Relaxed surfaces of CsSn9Se18 (P-3m1)

Miller indices refer to the conventional cell with roughly a = 11.5 Å, c = 8.4 Å. A slab's termination, or an adsorbate's site, needn't be the most stable one. Unless it was free, the lattice is the bulk crystal's, which may come from another functional.

A (12-32) slab (4 Cs, 72 Se and 36 Sn atoms), relaxed in r2SCAN+rVV10 with the first 44 atoms held:
112
Lattice="14.4595 0 0 -3.8409 24.3156 0 0 0 27.5801" pbc="T T F"
Se 0.178 3.76 11.782
Se 8.527 11.852 11.771
Se 2.435 19.967 11.787
Sn 13.655 1.249 12.006
Sn 7.541 9.336 12.031
Sn 1.472 17.431 12.018
Se 6.618 6.792 12.253
Se 0.514 14.892 12.26
Se 8.868 23.022 12.268
Se 1.681 0.374 12.704
Se 10.026 8.461 12.729
Se 3.957 16.586 12.737
Sn 3.007 14.061 12.941
Sn 9.08 5.919 12.991
Cs -1.186 9.99 12.966
Sn -3.107 22.147 12.966
Se 8.13 3.393 13.195
Se 2.06 11.518 13.203
Se 10.406 19.605 13.228
Se 11.573 5.087 13.672
Se 5.469 13.187 13.679
Se -0.622 21.273 13.664
Sn 10.615 2.548 13.914
Sn 4.546 10.644 13.901
Sn -1.568 18.731 13.926
Se 9.652 0.012 14.145
Se -2.551 16.219 14.15
Se 3.56 8.127 14.161
Se 13.102 1.692 14.626
Se 7.01 9.807 14.642
Se 0.913 17.916 14.638
Sn 6.047 7.272 14.873
Sn -0.07 15.404 14.861
Sn 8.276 23.491 14.887
Se 5.089 4.733 15.115
Se -1.017 12.862 15.123
Se 7.352 20.948 15.108
Se 8.533 6.426 15.593
Se 2.415 14.53 15.559
Se 10.761 22.617 15.585
Sn 7.582 3.901 15.796
Sn 1.468 11.988 15.821
Sn 9.814 20.075 15.847
Cs -0.452 24.145 15.821
Sn -0.774 6.402 7.921
Sn 7.547 14.476 7.91
Sn 1.515 22.69 7.998
Se 1.631 5.425 8.327
Se 9.964 13.472 8.252
Se 12.672 3.93 8.44
Se 0.509 20.175 8.393
Se 3.927 21.664 8.416
Se 6.549 12.011 8.452
Se 3.08 2.039 9.085
Se 5.365 18.337 9.188
Sn 0.74 3.23 9.257
Se 11.498 10.197 9.31
Sn 9.099 11.319 9.271
Sn 2.975 19.43 9.257
Se 14.179 0.687 9.437
Se 8.109 8.799 9.399
Se 2.011 16.899 9.419
Sn 10.577 7.993 10.228
Sn 4.536 16.132 10.243
Sn -1.6 24.225 10.199
Se 9.66 5.47 10.306
Se 3.559 13.599 10.296
Se -2.549 21.717 10.255
Se 13.087 7.061 10.608
Se 7.009 15.171 10.596
Se 0.896 23.293 10.652
Sn 12.123 4.58 11.016
Sn 6.022 12.698 11.009
Sn -0.097 20.801 10.971
Se 11.151 2.063 11.329
Se 5.057 10.175 11.315
Se -1.018 18.254 11.326
Cs 5.78 21.338 11.619
Se 8.795 17.576 16.027
Se 6.603 1.321 16.151
Se 0.465 9.345 16.18
Se 10.06 2.983 16.508
Se 4.031 11.089 16.507
Se -2.187 19.246 16.581
Sn 11.37 16.664 16.717
Sn 9.115 0.421 16.913
Sn 3.02 8.558 16.907
Se 4.247 22.361 17.259
Se 2.037 6.184 17.434
Se -0.558 15.887 17.444
Se 5.532 7.73 17.487
Se 7.777 23.879 17.519
Sn 4.394 5.24 17.559
Sn -1.74 13.37 17.597
Sn 6.589 21.375 17.559
Se 10.446 14.52 17.92
Se 11.629 10.99 18.183
Se 3.383 2.819 18.29
Sn -0.46 10.215 18.448
Sn 7.688 17.572 18.417
Se 5.67 19.109 18.386
Se 9.269 20.87 18.449
Sn 5.786 2.132 18.491
Se 6.846 4.453 18.541
Se 0.593 12.569 18.644
Cs 4.159 14.018 18.734
Se 7.356 15.348 19.268
Se 8.915 1.288 19.444
Se 2.764 9.561 19.405
Se 9.55 18.895 19.644
Se 6.828 0.51 20.118
Se 0.72 8.734 20.141

A (10-11) slab (2 Cs, 36 Se and 18 Sn atoms), relaxed in r2SCAN+rVV10 with the first 25 atoms held:
56
Lattice="11.5025 0 0 5.7512 13.2665 0 0 0 31.2001" pbc="T T F"
Se 7.673 8.873 12.588
Se 11.502 8.865 12.613
Se 15.332 8.873 12.588
Se 5.751 11.793 14.242
Se 9.568 11.767 14.221
Se 13.437 11.767 14.221
Sn 5.751 9.084 14.508
Sn 9.568 9.058 14.523
Sn 13.437 9.058 14.523
Se 5.751 6.374 14.786
Se 9.589 6.363 14.769
Se 13.416 6.363 14.769
Cs 5.751 1.2 15.6
Se 7.665 9.304 16.431
Se 11.502 9.293 16.414
Se 15.34 9.304 16.431
Sn 3.817 6.609 16.677
Sn 7.685 6.609 16.677
Sn 11.502 6.583 16.693
Se 3.817 3.901 16.979
Se 7.685 3.901 16.979
Se 11.502 3.874 16.958
Se 5.751 6.802 18.587
Se 9.581 6.794 18.612
Se 13.424 6.794 18.612
Se 1.901 1.224 8.342
Se 5.751 1.162 8.329
Se 9.602 1.224 8.342
Cs 11.502 8.52 9.115
Sn 3.817 0.669 10.005
Sn 7.686 0.669 10.005
Sn 11.502 0.656 10.038
Se 5.751 11.31 10.356
Se 9.565 11.322 10.355
Se 13.44 11.322 10.355
Se 1.933 0.994 12.006
Se 5.751 1.023 11.97
Se 9.569 0.994 12.006
Sn 7.635 11.571 12.334
Sn 11.502 11.583 12.325
Sn 15.37 11.571 12.334
Sn 1.899 4.1 18.881
Sn 5.751 4.131 18.893
Sn 9.603 4.1 18.881
Se 1.925 1.411 19.179
Se 5.751 1.44 19.178
Se 9.578 1.411 19.179
Se 3.828 4.372 20.818
Se 7.675 4.372 20.818
Se 11.502 4.364 20.825
Sn 3.813 1.77 21.158
Sn 7.69 1.77 21.158
Sn 11.502 1.756 21.159
Se 1.909 1.224 22.824
Se 5.751 1.175 22.773
Se 9.593 1.224 22.824

A (12-31) slab (4 Cs, 72 Se and 36 Sn atoms), relaxed in r2SCAN+rVV10 with the first 38 atoms held:
112
Lattice="14.4595 0 0 -6.0435 20.0714 0 0 0 29.5555" pbc="T T F"
Se 0.212 4.162 12.795
Se 7.86 10.823 12.798
Se 1.017 17.538 12.826
Sn 0.804 6.813 13.024
Sn 8.419 13.476 13.042
Sn 7.652 0.117 13.055
Se 8.184 2.76 13.287
Se 1.352 9.449 13.293
Se 8.99 16.129 13.281
Cs 1.92 1.107 13.621
Se -3.554 12.836 13.95
Se 3.267 6.157 13.961
Se 4.073 19.526 13.955
Sn 10.648 2.098 14.187
Sn 3.838 8.81 14.2
Sn -3.007 15.473 14.218
Se 11.24 4.748 14.416
Se 4.397 11.463 14.444
Se -2.415 18.123 14.447
Se 13.133 1.482 15.122
Se 6.324 8.179 15.117
Se -0.514 14.871 15.108
Sn 6.877 10.829 15.32
Sn -0.734 4.133 15.351
Sn 0.07 17.508 15.381
Se 6.667 0.087 15.584
Se -0.142 6.783 15.58
Se 7.462 13.466 15.593
Se 1.751 3.517 16.285
Se 9.363 10.213 16.254
Se 2.551 16.874 16.258
Sn 2.343 6.168 16.514
Sn 9.955 12.864 16.483
Sn 3.11 19.527 16.502
Se 9.725 2.109 16.74
Se 2.874 8.811 16.746
Se -3.957 15.5 16.752
Cs 11.071 7.158 17.08
Se 3.961 0.953 8.021
Se 9.877 3.18 8.033
Se 3.074 9.771 8.033
Se -3.715 16.489 8
Se 11.559 7.679 8.056
Se 4.623 14.303 8.086
Sn -2.717 18.655 8.699
Sn 10.908 5.326 8.752
Sn 4.108 11.904 8.752
Se -1.143 4.757 9.473
Se 6.526 11.438 9.463
Se -0.317 18.16 9.46
Se 7.303 16.68 9.681
Sn 5.965 0.93 9.755
Se 6.481 3.424 9.808
Sn -0.911 7.556 9.798
Se -0.312 10.048 9.804
Sn 6.726 14.195 9.798
Cs 1.496 15.189 10.093
Se 8.482 0.232 10.35
Se 1.645 6.853 10.383
Se 9.294 13.531 10.4
Sn 8.955 2.901 10.599
Sn 2.136 9.49 10.615
Sn -4.71 16.179 10.573
Se 2.876 12.105 11.047
Se -3.971 18.819 10.968
Se 9.696 5.511 11.051
Se 11.515 2.145 11.605
Se 4.691 8.816 11.604
Se -2.123 15.503 11.605
Sn 12.191 4.697 11.926
Sn 5.399 11.361 11.98
Sn -1.454 18.053 11.951
Se 5.066 0.668 12.189
Se 5.807 14.047 12.228
Se -1.798 7.359 12.251
Se -1.94 12.236 17.316
Se 5.719 18.948 17.292
Se 4.931 5.585 17.368
Sn 12.178 1.544 17.607
Sn 5.322 8.255 17.585
Sn -1.481 14.93 17.584
Se 6.016 10.816 17.904
Se 12.9 4.091 17.958
Se -0.777 17.473 17.976
Se 0.24 0.758 18.499
Se 1.048 14.096 18.474
Se 7.792 7.488 18.639
Sn 1.771 16.716 18.919
Sn 1.017 3.348 19
Sn 8.56 10.131 18.962
Se 1.439 6.019 19.211
Se 9.068 12.779 19.177
Se 2.27 19.371 19.2
Se 4.283 16.217 19.67
Sn 4.813 18.744 19.722
Se 3.489 2.873 19.768
Sn 3.967 5.388 19.783
Sn -2.815 12.082 19.764
Se 10.991 9.587 19.895
Se 4.137 8.303 20.03
Se 11.072 1.493 20.066
Se -2.576 14.855 20.084
Cs 5.525 12.998 20.668
Sn 13.471 0.922 20.789
Sn -0.162 14.276 20.767
Sn 6.48 7.778 20.875
Se -0.792 11.92 21.479
Se 0.937 16.373 21.526
Se 6.772 18.633 21.489
Se 0.068 3.041 21.552
Se 5.856 5.428 21.626
Se 7.567 9.914 21.585
